Computed properties of Sr2LaNbO6 (R-3)

Sr2LaNbO6 was derived from Ba2LaNbO6 (R-3; itself a constructed crystal) by replacing Ba by Sr.

Method
Our DFT code relaxed the cell in r2SCAN, with our DFT code's soft PAW datasets, plane waves to 500 eV, Gaussian smearing of 0.02 eV. That geometry also served for the hybrid HSE06 (our DFT code). A copy was also relaxed with PBEsol (our DFT code).

Computing times, on virtual CPUs of a shared AMD EPYC server
Method | k-points | One run
r2SCAN (our DFT code) | 5×5×5 | 31 s on 1 CPU
PBEsol (our DFT code) | 5×5×5 | 19 s on 1 CPU
r2SCAN (our DFT code, second run) | 5×5×5 | 16 s on 1 CPU
mBEEF (VASP) | 5×5×5 | not given
HSE06 (our DFT code) | 3×3×3 | 34 s on 1 CPU
B3LYP+SOC (our DFT code) | 3×3×3 | 2 min on 2 CPUs
HSE06+BSE (VASP) | 5×5×5 | not given
One run is the wall time to compute the 10-atom cell from scratch, at fixed geometry with those k-points, plus any analysis of its bands, orbitals and charges, which differs between methods. The time of a method with +BSE in its name includes its semilocal bands and screening, but not the run whose gap it borrows.

Structure
The crystal is trigonal (R-3). Its primitive cell in POSCAR format:
Sr2LaNbO6
1.0
3.0344 -1.7519 4.78
0 3.5039 4.78
-3.0344 -1.7519 4.78
O Nb Sr La
6 1 2 1
Direct
0.2907 0.6343 0.8193
0.7093 0.3657 0.1807
0.8193 0.2907 0.6343
0.1807 0.7093 0.3657
0.6343 0.8193 0.2907
0.3657 0.1807 0.7093
0.5 0.5 0.5
0.2638 0.2638 0.2638
0.7362 0.7362 0.7362
0 0 0

Sr has 6 O at 2.49 to 2.75 Å; La has 6 O at 2.39 Å; Nb has 6 O at 2.00 Å.

Properties
Property | Method and value
Band gap (eV) | r2SCAN gives 3.77, HSE06 gives 4.76, PBEsol gives 3.30
Formation energy (eV/atom) | r2SCAN gives −3.278, PBEsol gives −3.082
Volume per atom (Å³) | r2SCAN gives 15.25, PBEsol gives 14.98
Mean static permittivity | r2SCAN gives 61.9, PBEsol gives 56.5
Bulk modulus (GPa) | PBEsol gives 125
Harmonic-mean electron mass (m_e) | r2SCAN gives 0.914, PBEsol gives 0.848

In r2SCAN the gap is indirect; the valence edge is mainly O p.

Stability
At 0 K, r2SCAN finds no imaginary vibration at the zone centre.